Relaxed surfaces of Ti4AlBi2 (I4/mcm)

Miller indices refer to the conventional cell with roughly a = 10.6 Å, c = 5.1 Å. A slab's termination, or an adsorbate's site, needn't be the most stable one. Unless it was free, the lattice is the bulk crystal's, which may come from another functional.

A (110) slab with CO added as an adsorbate (4 Al, 8 Bi, 1 C, 1 O and 16 Ti atoms, net moment 10.2 μB), relaxed in RPBE with the first 16 atoms held:
30
Lattice="5.1043 0 0 0 15.1956 0 0 0 22.2978" pbc="T T F"
Bi 0 8.932 6.152
Bi 0 13.861 6.152
Ti 2.552 8.47 7.634
Ti 2.552 14.323 7.634
Ti 0 0.958 7.791
Ti 0 6.639 7.791
Bi 0 3.799 7.927
Bi 2.552 11.397 8.189
Ti 2.552 2.215 8.976
Ti 2.552 5.383 8.976
Ti 0 9.821 9.064
Ti 0 12.972 9.064
Al 1.292 0 9.899
Al 3.812 0 9.899
Al 1.292 7.598 9.899
Al 3.812 7.598 9.899
Ti 0.011 2.228 10.727
Ti 0.03 5.345 10.668
Ti 2.533 12.964 10.819
Ti 2.557 9.756 10.922
Bi 2.578 3.799 11.591
Bi 5.08 11.471 11.733
Ti 5.102 14.3 12.037
Ti 2.551 0.883 12.152
Ti 2.515 6.792 12.215
Ti 0.037 8.533 12.166
C 1.851 8.788 12.755
O 3.171 8.833 12.886
Bi 5.089 5.913 13.53
Bi 0.005 1.415 13.648

A (110) slab (4 Al, 8 Bi and 16 Ti atoms, net moment 13.1 μB), relaxed in RPBE with the first 16 atoms held:
28
Lattice="5.1043 0 0 0 15.1956 0 0 0 22.2978" pbc="T T F"
Bi 0 8.932 6.152
Bi 0 13.861 6.152
Ti 2.552 8.47 7.634
Ti 2.552 14.323 7.634
Ti 0 0.958 7.791
Ti 0 6.639 7.791
Bi 0 3.799 7.927
Bi 2.552 11.397 8.189
Ti 2.552 2.215 8.976
Ti 2.552 5.383 8.976
Ti 0 9.821 9.064
Ti 0 12.972 9.064
Al 1.292 0 9.899
Al 3.812 0 9.899
Al 1.292 7.598 9.899
Al 3.812 7.598 9.899
Ti 0 2.224 10.734
Ti 0 5.374 10.731
Ti 2.552 9.814 10.824
Ti 2.552 12.977 10.824
Bi 2.553 3.798 11.606
Bi 0 11.395 11.873
Ti 0 8.551 12.008
Ti 0 14.24 12.008
Ti 2.552 0.876 12.165
Ti 2.553 6.724 12.163
Bi 0 1.338 13.646
Bi 0.001 6.257 13.646
